Relaxed structures from a DFT study of these cases:
- an O vacancy with added 2 H near the interface of amorphous HfO2 on amorphous InGa3Zn2O8
- an O vacancy near the interface of amorphous HfO2 on amorphous InGa3Zn2O8

They can include metastable forms and reference structures, such as a clean host or a free molecule. Learned potentials proposed many of the starting structures, and made any amorphous part.

A periodic cell (Ga30H2Hf40In10O159Zn20, charge +4), relaxed in r2SCAN:
261
Lattice="11 0 0 0 11 0 0 0 25.96" pbc="T T T"
Ga 0.918 4.753 0.293
O 0.692 1.278 0.353
Ga 1.889 9.28 0.567
O 4.593 5.67 0.721
O 0.717 7.884 0.744
O 4.351 10.967 0.658
O 3.562 8.424 0.903
Zn 4.819 1.861 1.033
O 10.319 5.752 0.969
In 9.727 2.441 1.072
O 7.713 9.928 1.329
Zn 7.308 0.83 1.726
O 1.907 5.485 1.736
O 7.263 5.868 1.681
Zn 7.161 7.95 1.794
In 9.822 9.846 1.825
O 1.061 10.317 1.9
Ga 1.438 1.307 2.099
O 6.26 2.63 2.149
Zn 5.791 4.588 2.124
Ga 4.565 9.776 2.112
O 3.202 2.026 2.198
O 0.629 3.067 2.319
Ga 0.553 6.761 2.293
O 9.167 7.792 2.288
O 9.352 0.871 2.444
Ga 8.949 5.57 2.55
In 3.502 6.8 2.477
O 8.902 3.697 2.559
Zn 2.753 3.843 2.745
O 5.298 8.087 2.853
O 5.799 0.076 3.008
O 1.724 7.878 3.174
O 4.319 4.984 3.414
O 3.371 10.156 3.469
O 10.624 5.788 3.576
Zn 4.055 0.998 3.737
Zn 7.566 2.85 3.657
Ga 1.512 9.694 3.71
Ga 0.263 4.078 3.862
O 1.191 0.792 4.007
O 10.333 9.696 3.988
O 8.179 6.112 4.259
In 9.098 8 4.446
In 10.101 0.862 4.467
Ga 6.784 10.709 4.501
O 1.983 4.298 4.574
Ga 5.493 7.952 4.709
O 7.145 8.944 4.704
O 8.032 1.082 4.899
O 3.488 7.011 4.902
O 10.308 3.009 5.009
O 6.607 3.606 5.116
Ga 3.506 5.168 5.185
O 3.691 1.934 5.323
Ga 7.202 5.258 5.514
O 1.657 9.482 5.598
O 5.88 6.498 5.723
O 5.93 0.331 6.013
In 1.881 1.224 6.009
Ga 2.815 8.197 6.112
Zn 5.033 2.973 6.158
O 9.733 8.015 6.427
O 4.63 8.809 6.364
O 10.799 0.407 6.522
Ga 7.479 1.292 6.737
Zn 0.014 9.427 6.652
Ga 10.464 3.507 6.766
O 4.08 4.621 6.882
Ga 4.783 10.503 7.141
O 10.569 5.28 7.195
O 1.027 2.671 7.303
O 7.896 5.331 7.256
Zn 5.692 7.332 7.407
O 3.068 0.09 7.479
O 9.061 2.441 7.498
Ga 9.138 6.692 7.536
O 6.284 2.452 7.596
O 2.093 7.656 7.731
O 8.304 10.912 7.769
Zn 0.955 6.094 8.128
Ga 9.925 0.79 8.167
O 7.354 7.782 8.314
In 7.663 3.738 8.648
O 0.416 10 8.67
O 5.748 10.541 8.713
Ga 4.199 4.814 8.792
Ga 7.425 9.591 8.815
Zn 1.883 2.748 8.92
O 4.582 6.768 8.93
Ga 2.238 10.454 8.987
O 10.195 7.099 9.104
Zn 5.417 1.662 9.195
O 3.806 3.043 9.235
O 2.375 5.657 9.523
Ga 2.871 7.567 9.462
O 6.043 4.726 9.856
Ga 10.675 8.828 9.918
O 3.45 9.332 9.884
O 1.95 0.926 10.016
O 9.934 1.251 10.01
O 9.127 4.364 9.987
O 7.129 2.178 10.098
O 8.89 9.467 10.071
In 6.304 6.806 10.242
Ga 9.514 6.054 10.502
O 1.224 3.374 10.639
O 1.28 7.946 10.564
O 6.348 8.961 10.62
Ga 4.915 10.146 10.838
O 4.777 0.956 10.876
Zn 0.473 0.473 11.103
Ga 8.381 1.304 11.085
In 3.194 2.193 11.3
Ga 1.805 5.102 11.253
O 8.156 6.98 11.264
In 10.349 3.277 11.511
Zn 6.813 3.538 11.526
O 10.889 5.509 11.605
Ga 7.96 8.923 11.615
O 3.365 4.218 11.812
O 10.923 9.686 11.783
O 5.091 6.761 12.036
O 7.897 10.928 12.198
O 8.485 2.795 12.314
Ga 1.017 8.216 12.422
Ga 4.676 5.129 12.617
O 10.73 1.292 12.691
O 1.983 6.435 12.767
O 4.98 10.056 12.787
O 2.496 1.172 13.004
O 5.795 3.792 13.163
Zn 5.583 8.235 13.229
Zn 9.885 10.556 13.203
O 0.716 3.766 13.318
O 7.491 8.595 13.37
O 10.533 7.624 13.484
Hf 0.096 5.67 13.704
Zn 3.31 10.533 13.676
O 2.16 8.82 13.802
Hf 6.916 0.207 14.073
Hf 1.058 1.96 14.166
H 2.893 4.657 14.282
O 9.183 5.349 14.258
Zn 8.715 7.428 14.325
O 3.758 5.098 14.419
Hf 2.971 7.179 14.668
O 8.741 10.465 14.751
O 5.178 1.446 14.855
O 4.88 7.66 14.954
O 7.789 1.77 15.122
Hf 4.933 3.407 15.17
Hf 8.436 3.749 15.212
O 0.385 0.271 15.287
O 10.238 2.631 15.275
O 1.355 5.934 15.258
O 2.521 2.785 15.424
O 6.019 10.127 15.433
O 2.938 10.518 15.63
O 6.56 4.45 15.754
Hf 9.523 0.856 16.027
H 10.971 3.576 16.207
O 7.952 7.444 16.179
Hf 1.189 9.661 16.397
Hf 4.594 0.246 16.502
Hf 6.183 8.423 16.517
O 2.578 7.729 16.623
O 10.885 7.918 16.668
O 0.454 4.041 16.955
O 4.458 3.402 17.095
O 8.793 4.34 17.062
Hf 0.994 6.268 17.238
Hf 2.329 3.041 17.395
O 10.151 10.297 17.379
Hf 7.106 5.498 17.62
O 5.461 6.915 17.64
O 6.076 0.973 17.72
O 4.743 9.495 17.658
Hf 9.157 8.36 17.782
O 3.457 1.343 17.948
O 9.384 1.761 17.852
O 7.426 9.448 17.923
O 2.415 4.962 18.118
O 1.856 10.039 18.123
O 0.946 1.853 18.476
Hf 3.697 7.871 18.514
Hf 10.251 3.512 18.725
O 8.31 6.717 18.692
O 10.836 5.655 18.81
Hf 5.364 2.593 18.856
O 6.352 4.328 18.894
O 1.714 7.409 19.018
Hf 10.274 0.403 19.156
Hf 6.675 10.886 19.399
O 10.212 8.336 19.503
Hf 2.784 0.288 19.555
O 7.082 1.9 19.89
O 8.885 4.352 19.924
O 3.892 6.362 19.869
O 4.774 0.824 20.083
Hf 1.81 5.546 20.073
O 3.444 9.318 20.057
O 8.612 10.645 20.082
O 0.786 3.817 20.255
O 9.94 2.013 20.41
Hf 9.516 6.286 20.394
O 0.834 10.793 20.355
O 4.391 3.406 20.457
Hf 0.92 8.707 20.607
O 6.309 9.672 21.017
O 2.474 1.645 21.096
Hf 7.801 3.18 21.28
O 0.434 6.692 21.277
O 8.226 7.553 21.318
Hf 4.697 5.241 21.417
Hf 0.609 2.182 21.546
O 6.685 4.832 21.77
O 2.628 5.419 21.886
Hf 4.469 8.951 21.925
Hf 8.29 9.496 21.859
O 10.423 9.334 21.979
Hf 4.321 1.946 22.077
O 5.393 7.105 22.091
O 2.368 8.321 22.106
O 9.143 5.37 22.269
O 6.315 2.111 22.493
O 4.239 10.881 22.508
Hf 7.337 6.547 22.902
O 8.773 2.707 22.979
O 4.31 3.901 22.988
O 0.527 3.402 23.103
O 0.542 0.853 23.218
Hf 1.695 6.688 23.189
O 7.405 8.561 23.503
O 8.82 10.656 23.5
Hf 10.807 10.078 23.821
Hf 9.709 4.321 23.916
O 3.246 1.645 24.025
O 0.388 8.114 23.997
O 4.373 8.855 24.025
Hf 7.163 2.109 24.413
O 3.216 6.311 24.416
O 0.387 5.702 24.545
O 5.919 5.863 24.452
O 6.134 0.204 24.619
O 8.669 6.301 24.58
Hf 3.981 10.793 24.58
Hf 1.336 2.146 24.664
Hf 4.216 4.41 24.91
O 1.969 10.194 24.939
O 8.121 3.787 25.143
Hf 7.59 9.91 25.161
O 5.486 2.907 25.408
Hf 10.253 7.275 25.443
Hf 4.765 7.387 25.375
O 10.746 3.425 25.52
O 2.394 3.762 25.526
O 9.702 9.337 25.559
Zn 7.311 5.392 25.808
O 8.25 1.144 25.864
O 6.439 8.291 25.92

A periodic cell (Ga30H2Hf40In10O159Zn20, charge +2), relaxed in r2SCAN:
261
Lattice="11 0 0 0 11 0 0 0 25.96" pbc="T T T"
O 6.304 8.426 -0.002
Ga 0.906 4.815 0.212
O 0.689 1.323 0.374
Ga 1.837 9.353 0.555
O 4.304 10.986 0.649
O 4.55 5.723 0.735
O 10.318 5.808 0.93
O 0.524 8.08 0.854
O 3.469 8.455 0.907
Zn 4.82 1.872 1.013
In 9.787 2.444 1.099
O 7.755 9.962 1.294
Zn 7.341 0.847 1.716
O 1.872 5.518 1.672
O 7.202 5.859 1.708
Zn 7.114 7.974 1.771
In 9.84 9.793 1.815
O 1.089 10.373 1.931
Ga 1.449 1.299 2.132
O 6.271 2.615 2.133
Zn 5.757 4.566 2.119
Ga 4.529 9.777 2.092
O 3.2 2.033 2.18
O 0.632 3.054 2.347
Ga 0.543 6.773 2.276
O 9.051 7.765 2.324
O 9.38 0.853 2.444
O 8.924 3.73 2.536
Ga 8.914 5.619 2.539
In 3.494 6.773 2.475
Zn 2.683 3.844 2.715
O 5.259 8.084 2.843
O 5.799 0.055 2.955
O 1.738 7.862 3.16
O 4.274 4.923 3.388
O 3.377 10.168 3.482
Zn 7.604 2.852 3.632
O 10.61 5.803 3.55
Zn 4.089 1.01 3.714
Ga 1.531 9.669 3.721
Ga 0.193 4.075 3.865
O 1.183 0.766 4.036
O 10.331 9.637 3.963
O 8.194 6.065 4.287
In 10.09 0.794 4.481
O 1.921 4.306 4.547
In 9.078 7.962 4.489
Ga 6.753 10.659 4.46
Ga 5.463 7.906 4.703
O 7.118 8.899 4.688
O 8.01 1.018 4.874
O 3.482 6.939 4.876
O 10.248 2.971 4.989
O 6.604 3.583 5.063
Ga 3.476 5.093 5.166
O 3.678 1.985 5.256
Ga 7.211 5.211 5.53
O 1.649 9.379 5.591
O 5.881 6.446 5.699
O 5.857 0.272 5.95
In 1.906 1.203 5.987
Zn 5.052 2.941 6.129
Ga 2.779 8.075 6.121
O 4.591 8.73 6.344
O 10.804 0.318 6.51
O 9.747 7.911 6.458
Ga 7.438 1.188 6.705
Zn 0.042 9.31 6.686
Ga 10.45 3.412 6.76
O 4.071 4.566 6.848
Ga 4.725 10.428 7.104
O 1.06 2.652 7.237
O 10.511 5.149 7.289
O 7.904 5.241 7.264
O 3.024 0.063 7.429
Zn 5.652 7.249 7.394
O 9.068 2.333 7.493
O 6.296 2.386 7.532
Ga 9.101 6.65 7.632
O 2.037 7.491 7.702
O 8.261 10.781 7.673
Ga 9.884 0.61 8.127
Zn 0.909 5.954 8.211
O 7.373 7.672 8.22
In 7.71 3.646 8.62
O 0.373 9.848 8.646
O 5.746 10.477 8.628
Zn 1.95 2.724 8.841
Ga 4.223 4.748 8.764
Ga 7.414 9.466 8.772
O 4.549 6.71 8.892
Ga 2.143 10.411 8.946
Zn 5.403 1.577 9.128
O 3.853 2.952 9.173
O 10.202 6.9 9.221
Ga 2.838 7.464 9.448
O 2.369 5.532 9.545
O 3.437 9.254 9.592
O 6 4.661 9.668
O 1.918 0.885 9.947
O 9.796 1.041 9.928
O 7.098 2.109 10.005
Ga 10.704 8.738 10.019
O 8.898 9.332 9.976
In 6.302 6.694 10.211
O 8.715 4.202 10.447
O 6.367 8.868 10.467
O 1.247 3.223 10.592
O 1.369 7.882 10.639
Ga 4.843 9.981 10.647
Ga 9.536 5.823 10.656
O 4.824 0.81 10.821
Ga 8.238 1.067 10.925
Zn 0.361 1.523 10.929
In 3.26 2.079 11.223
O 8.156 6.884 11.197
Ga 1.757 4.878 11.255
Zn 6.916 3.599 11.353
Ga 7.955 8.798 11.545
O 10.998 5.478 11.724
O 3.412 4.109 11.8
O 5.013 6.701 11.905
O 10.829 9.389 11.86
O 7.94 10.688 12.108
O 4.554 9.577 12.428
Ga 1.031 8.086 12.534
O 7.874 2.072 12.551
Ga 4.663 5.099 12.619
O 10.707 1.469 12.747
O 2.552 1.017 12.89
O 2.021 6.357 12.925
Zn 9.932 10.677 12.89
In 9.487 3.311 13.002
O 6.13 4.074 13.02
Zn 5.576 8.126 13.146
O 7.447 8.417 13.268
O 1.304 3.694 13.492
Zn 3.278 10.307 13.539
O 10.541 7.433 13.691
H 2.173 3.947 13.848
Hf 0.197 5.569 13.837
Hf 7.175 0.67 14.021
O 2.052 8.661 14.087
Hf 1.294 1.657 14.27
Zn 8.937 8.242 14.386
O 4.217 5.144 14.492
O 8.821 10.517 14.581
Hf 3.118 6.9 14.721
O 5.459 1.831 14.801
O 4.902 7.836 14.959
Hf 5.698 3.843 15.082
O 0.449 10.934 15.16
O 8.086 1.919 15.35
O 10.584 2.35 15.288
O 6.099 10.407 15.257
O 1.542 5.688 15.365
O 3.072 10.691 15.455
O 2.477 2.552 15.6
O 7.367 4.746 15.697
O 9.958 5.601 15.68
H 9.213 6.237 15.676
Hf 9.71 0.678 16.005
Hf 9.127 3.654 16.128
O 8.092 7.781 16.089
Hf 1.481 9.451 16.165
Hf 4.697 0.552 16.294
Hf 6.196 8.643 16.385
O 2.637 7.637 16.606
O 10.948 7.984 16.722
O 5.361 3.892 17.102
O 0.122 3.965 17.159
Hf 0.806 6.188 17.194
Hf 1.989 3.045 17.407
O 4.798 9.695 17.526
O 10.093 10.291 17.46
O 5.519 7.106 17.588
O 6.093 1.11 17.663
O 9.536 1.851 17.747
Hf 6.843 5.49 17.84
Hf 9.121 8.396 17.823
O 3.589 1.741 17.894
O 8.493 4.185 17.898
O 7.43 9.549 17.929
O 2.15 9.991 17.904
O 2.341 4.942 18.046
Hf 3.673 8.05 18.429
O 1.068 1.612 18.516
O 8.251 6.737 18.688
Hf 5.35 2.734 18.843
Hf 10.183 3.608 19.017
O 10.807 5.692 18.952
O 1.687 7.475 19.011
Hf 10.265 0.428 19.135
Hf 6.627 10.963 19.31
Hf 2.79 0.375 19.351
O 6.189 4.647 19.493
O 10.163 8.333 19.575
O 3.892 6.442 19.718
O 7.045 2.039 19.821
O 4.757 0.876 19.982
Hf 1.866 5.612 20.012
O 3.459 9.399 20.029
O 8.561 10.759 20.075
O 0.941 3.783 20.241
O 0.853 10.707 20.186
O 10.01 2.017 20.416
O 4.242 3.395 20.442
O 9.005 4.464 20.401
Hf 9.498 6.453 20.52
Hf 0.941 8.718 20.586
O 6.27 9.752 20.937
O 2.461 1.508 21.094
Hf 4.799 5.295 21.238
Hf 7.616 3.265 21.32
O 0.46 6.705 21.312
O 8.107 7.663 21.332
Hf 0.666 2.188 21.546
O 2.733 5.556 21.807
Hf 8.221 9.609 21.82
Hf 4.473 9.017 21.879
Hf 4.271 1.986 22.045
O 6.694 4.909 22.027
O 5.355 7.16 22.026
O 10.381 9.382 21.966
O 2.363 8.396 22.088
O 6.276 2.121 22.506
O 4.314 10.935 22.519
O 9.182 5.758 22.569
O 8.764 2.771 22.898
O 4.312 3.952 22.925
Hf 7.283 6.697 23.014
O 0.565 3.437 23.079
Hf 1.702 6.747 23.136
O 0.514 0.9 23.217
O 7.211 8.746 23.451
O 8.779 10.73 23.477
Hf 9.751 4.304 23.828
Hf 10.772 10.117 23.791
O 3.231 1.685 23.996
O 0.44 8.18 24.008
O 4.3 8.889 24.01
Hf 7.145 2.203 24.427
O 3.153 6.34 24.435
O 0.351 5.754 24.501
O 5.838 5.96 24.482
Hf 3.982 10.827 24.563
O 6.128 0.301 24.686
Hf 1.34 2.156 24.679
Hf 4.202 4.474 24.829
O 8.443 6.745 24.814
O 1.944 10.285 24.938
O 8.089 3.966 24.99
Hf 7.564 9.953 25.141
O 5.479 2.988 25.411
Hf 10.239 7.323 25.408
Hf 4.676 7.447 25.398
O 10.726 3.462 25.497
O 2.379 3.8 25.475
O 9.681 9.419 25.5
Zn 7.277 5.482 25.82
O 8.265 1.298 25.868

A periodic cell (Ga30H2Hf40In10O159Zn20, charge +2), relaxed in r2SCAN:
261
Lattice="11 0 0 0 11 0 0 0 25.96" pbc="T T T"
O 6.363 8.347 -0.002
Ga 0.893 4.817 0.229
O 0.659 1.301 0.355
Ga 1.854 9.308 0.544
O 4.568 5.702 0.728
O 4.307 10.961 0.663
O 0.613 7.977 0.809
O 3.499 8.424 0.912
Zn 4.804 1.858 0.998
O 10.298 5.786 0.974
In 9.764 2.411 1.083
O 7.708 9.946 1.336
Zn 7.305 0.835 1.716
O 1.871 5.48 1.705
O 7.217 5.832 1.712
Zn 7.124 7.939 1.789
In 9.807 9.805 1.826
O 1.06 10.328 1.909
Ga 1.431 1.264 2.104
O 6.259 2.579 2.145
Zn 5.769 4.536 2.112
Ga 4.529 9.741 2.093
O 3.186 1.994 2.173
Ga 0.542 6.746 2.292
O 9.087 7.763 2.299
O 0.63 3.015 2.359
O 9.369 0.84 2.461
Ga 8.932 5.562 2.522
In 3.5 6.738 2.458
O 8.929 3.682 2.551
Zn 2.673 3.805 2.706
O 5.271 8.045 2.842
O 5.784 0.022 2.978
O 1.733 7.832 3.179
O 4.282 4.869 3.373
O 3.363 10.125 3.474
Zn 7.605 2.806 3.63
O 10.616 5.77 3.576
Zn 4.08 0.971 3.691
Ga 1.514 9.643 3.706
Ga 0.207 4.039 3.873
O 1.182 0.719 4.027
O 10.334 9.612 3.978
O 8.192 6.034 4.265
In 10.098 0.77 4.487
In 9.105 7.913 4.468
Ga 6.771 10.61 4.45
O 1.934 4.255 4.566
Ga 5.497 7.848 4.686
O 7.144 8.851 4.681
O 3.505 6.879 4.849
O 8.027 0.96 4.896
O 10.276 2.929 5.006
O 6.634 3.531 5.077
Ga 3.506 5.033 5.151
O 3.694 1.902 5.267
Ga 7.241 5.163 5.522
O 1.652 9.352 5.589
O 5.899 6.389 5.688
O 5.883 0.212 5.952
In 1.92 1.118 5.976
Zn 5.084 2.855 6.113
Ga 2.802 8.044 6.057
O 4.616 8.669 6.322
O 9.758 7.858 6.447
O 10.804 0.268 6.532
Ga 7.447 1.111 6.72
Zn 0.032 9.272 6.673
Ga 10.502 3.348 6.774
O 4.106 4.478 6.826
Ga 4.758 10.361 7.088
O 1.104 2.571 7.255
O 10.518 5.089 7.293
O 7.909 5.216 7.27
Zn 5.71 7.209 7.372
O 3.05 10.969 7.423
O 6.316 2.321 7.54
O 9.098 2.29 7.496
Ga 9.111 6.616 7.634
O 2.106 7.434 7.659
O 8.268 10.728 7.734
Ga 9.881 0.602 8.136
Zn 0.957 5.92 8.083
O 7.385 7.643 8.277
In 7.742 3.585 8.613
O 0.428 9.749 8.645
O 5.736 10.399 8.634
Ga 4.286 4.619 8.723
O 4.617 6.593 8.848
Zn 2.002 2.471 8.859
Ga 7.408 9.434 8.861
Ga 2.205 10.265 8.918
Zn 5.459 1.457 9.15
O 3.891 2.838 9.195
O 10.21 6.905 9.198
Ga 2.948 7.335 9.365
O 2.384 5.435 9.457
O 6.04 4.583 9.657
O 3.451 9.11 9.66
O 9.845 0.943 9.95
O 2.053 0.696 9.99
O 7.17 2.007 9.983
Ga 10.675 8.771 10.036
O 8.894 9.286 10.097
In 6.354 6.639 10.202
O 8.794 4.155 10.401
O 6.389 8.849 10.548
O 1.243 2.949 10.604
Ga 9.571 5.791 10.613
O 1.346 7.755 10.583
H 0.965 6.877 10.844
Ga 4.815 9.885 10.767
O 4.903 0.718 10.879
Ga 8.282 0.964 10.967
Zn 0.467 1.092 11.002
Ga 1.751 4.606 11.072
O 8.19 6.816 11.223
In 3.336 1.977 11.285
Zn 6.863 3.487 11.328
O 0.211 5.576 11.518
O 3.415 4.09 11.726
Ga 7.95 8.716 11.686
O 4.996 6.784 11.814
O 0.08 9.619 11.807
O 7.967 10.614 12.202
O 7.878 2.069 12.503
Ga 4.585 5.205 12.529
O 4.448 9.502 12.522
O 10.701 1.391 12.738
In 9.567 3.326 12.711
Ga 1.031 8.314 12.762
O 6.091 4.209 12.895
O 2.59 1.007 12.975
O 2.063 6.678 13.008
Zn 9.897 10.562 13.061
Zn 5.589 8.107 13.214
O 10.477 7.493 13.441
O 7.492 8.238 13.404
O 1.394 3.797 13.458
Hf 0.26 5.65 13.741
H 2.273 4.036 13.803
Zn 3.408 10.364 13.799
Hf 7.159 0.779 14.075
Hf 1.228 1.742 14.218
O 1.973 8.855 14.316
O 4.146 5.278 14.392
O 5.413 1.963 14.456
Zn 8.729 7.315 14.535
O 8.783 10.68 14.692
Hf 3.098 7.061 14.799
Hf 5.608 3.947 14.941
O 4.865 8.015 15.019
O 9.735 5.615 15.096
O 0.471 0.094 15.203
O 8.027 2.115 15.342
O 10.553 2.488 15.262
O 5.969 10.646 15.337
O 1.494 5.817 15.368
O 2.521 2.434 15.608
O 7.146 4.885 15.737
O 3.167 10.734 15.695
Hf 9.113 3.913 15.924
Hf 9.684 0.847 16.054
Hf 4.543 1.148 16.172
O 7.864 7.701 16.291
Hf 1.395 9.615 16.31
Hf 6.135 8.909 16.497
O 4.89 3.333 16.697
O 2.611 7.722 16.711
O 10.9 7.995 16.687
O 0.128 4.146 17.06
Hf 0.898 6.296 17.254
Hf 1.947 3.111 17.383
O 10.303 10.388 17.439
O 5.931 1.139 17.638
O 5.427 7.205 17.553
O 8.635 4.459 17.715
Hf 7.013 5.851 17.668
O 9.41 1.886 17.819
Hf 9.177 8.518 17.783
O 7.588 9.812 17.791
O 3.432 1.795 18.032
O 2.148 10.049 18.041
O 2.356 4.964 18.113
O 5.013 9.664 18.074
O 0.894 1.842 18.54
Hf 3.701 8.089 18.517
Hf 5.311 2.822 18.759
O 8.289 6.935 18.773
Hf 10.16 3.662 18.918
O 6.083 4.695 18.924
O 10.817 5.771 18.95
O 1.676 7.511 19.053
Hf 10.141 0.481 19.193
Hf 6.474 10.951 19.266
Hf 2.747 0.443 19.446
O 10.199 8.477 19.548
O 6.973 2.085 19.776
O 3.872 6.509 19.82
O 4.699 0.925 20.058
Hf 1.813 5.656 20.064
O 8.457 10.787 20.1
O 8.903 4.519 20.242
O 3.289 9.445 20.173
O 0.783 10.862 20.247
O 0.814 3.886 20.311
O 9.872 2.106 20.455
O 4.339 3.479 20.451
Hf 9.508 6.482 20.491
Hf 0.97 8.82 20.599
O 6.215 9.754 20.979
O 2.422 1.67 21.132
Hf 7.698 3.212 21.279
Hf 4.725 5.332 21.312
O 0.446 6.8 21.324
O 8.129 7.694 21.343
Hf 0.578 2.255 21.555
O 6.687 4.91 21.826
Hf 8.181 9.633 21.831
O 2.67 5.555 21.865
Hf 4.429 9.043 21.919
Hf 4.282 2.016 22.026
O 10.357 9.455 21.972
O 5.353 7.182 22.086
O 2.32 8.435 22.199
O 6.291 2.135 22.5
O 9.168 5.678 22.458
O 4.259 10.966 22.537
O 4.305 3.971 22.944
O 8.751 2.799 22.957
Hf 7.291 6.665 22.952
O 0.501 3.467 23.12
O 0.492 0.916 23.224
Hf 1.659 6.777 23.172
O 7.291 8.683 23.51
O 8.74 10.751 23.512
Hf 10.73 10.142 23.801
Hf 9.68 4.379 23.907
O 3.208 1.714 24.033
O 0.333 8.181 24.01
O 4.333 8.92 24.041
Hf 7.149 2.169 24.416
O 3.147 6.355 24.449
O 0.339 5.771 24.549
O 5.848 5.925 24.453
Hf 3.949 10.858 24.576
O 6.103 0.287 24.684
Hf 1.305 2.184 24.665
O 8.531 6.49 24.724
Hf 4.183 4.457 24.854
O 1.942 10.25 24.941
O 8.064 3.886 25.089
Hf 7.539 9.951 25.169
O 5.462 2.968 25.415
Hf 10.202 7.33 25.447
Hf 4.7 7.435 25.366
O 10.709 3.472 25.528
O 2.361 3.808 25.5
O 9.645 9.396 25.55
Zn 7.226 5.445 25.82
O 8.248 1.231 25.88
